Relaxed point defects in Fe7Ni2 (P-3m1)

Each is one defect in a periodic cell, named by the atoms that it adds and removes. Nearby atoms may have rearranged, and its site needn't be the most stable one. Unless it was free, the lattice is the bulk crystal's, which may come from another functional.

One interstitial P atom (Fe63Ni18P, net moment 190.9 μB), relaxed in r2SCAN with the lattice free:
82
Lattice="6.1185 3.5326 -7.5136 0.0156 6.9844 7.4883 6.0565 -3.4788 7.4882" pbc="T T T"
Fe 6.115 3.512 -5.065
Fe 6.09 5.832 -4.536
Fe 4.088 2.36 -4.182
Fe 8.152 2.382 -4.204
Fe 6.136 3.595 -2.517
P 6.622 6.139 -2.546
Ni 4.077 2.322 -1.691
Ni 8.132 2.376 -1.689
Fe 2.031 1.155 -0.872
Fe 10.146 1.198 -0.889
Fe 8.09 4.727 -0.906
Ni 5.681 5.595 -0.927
Fe 6.133 8.116 -0.906
Fe 6.105 1.193 -0.831
Fe 3.819 4.52 -0.79
Fe 6.09 3.45 0.048
Fe 4.054 2.325 0.806
Fe 8.127 2.363 0.79
Fe 6.173 5.879 1.15
Ni 2.016 1.151 1.587
Ni 6.098 1.184 1.641
Ni 10.131 1.189 1.588
Ni 8.184 4.686 1.631
Ni 6.146 8.218 1.631
Ni 4.089 4.676 1.652
Fe 2.068 3.51 2.42
Fe 10.15 3.535 2.423
Fe 4.06 0.022 2.461
Fe 8.121 0.029 2.462
Fe 6.13 3.528 2.511
Fe 4.115 7.018 2.511
Fe 8.188 7.043 2.492
Fe 6.079 -1.15 3.286
Fe 4.111 2.365 3.288
Fe 8.139 2.354 3.306
Fe 2.098 5.851 3.288
Fe 10.19 5.863 3.285
Fe 6.195 5.892 3.449
Fe 2.093 1.184 4.063
Fe 6.097 1.183 4.124
Fe 10.154 1.202 4.119
Fe 4.188 4.733 4.128
Fe 8.201 4.673 4.156
Fe 6.142 8.239 4.156
Fe 4.05 0.011 4.948
Fe 8.094 0.013 4.945
Fe 2.321 3.655 4.889
Fe 6.132 3.526 4.978
Fe 10.233 3.511 4.971
Fe 4.114 7.021 4.979
Fe 8.167 7.031 4.974
Ni 6.062 -1.16 5.75
Ni 4.101 2.322 5.813
Ni 8.101 2.364 5.797
Ni 10.175 5.849 5.799
Ni 2.056 5.864 5.813
Ni 6.135 5.858 5.859
Fe 6.067 1.176 6.616
Fe 4.101 4.683 6.642
Fe 8.137 4.685 6.657
Fe 4.011 0.017 7.432
Fe 7.994 -0.045 7.472
Fe 2.044 3.495 7.47
Fe 6.096 3.51 7.467
Fe 10.084 3.543 7.536
Fe 4.083 6.998 7.467
Fe 8.144 7.017 7.463
Fe 6.009 -1.191 8.152
Fe 4.057 2.343 8.279
Fe 8.092 2.342 8.294
Fe 2.053 5.815 8.279
Fe 6.11 5.843 8.301
Fe 10.161 5.851 8.279
Ni 6.056 1.165 9.075
Ni 4.074 4.668 9.117
Ni 8.126 4.683 9.129
Fe 6.1 3.499 9.95
Fe 6.123 1.215 11.551
Fe 4.067 4.664 11.619
Fe 8.125 4.683 11.612
Fe 6.086 3.496 12.436
Fe 6.071 3.459 14.921
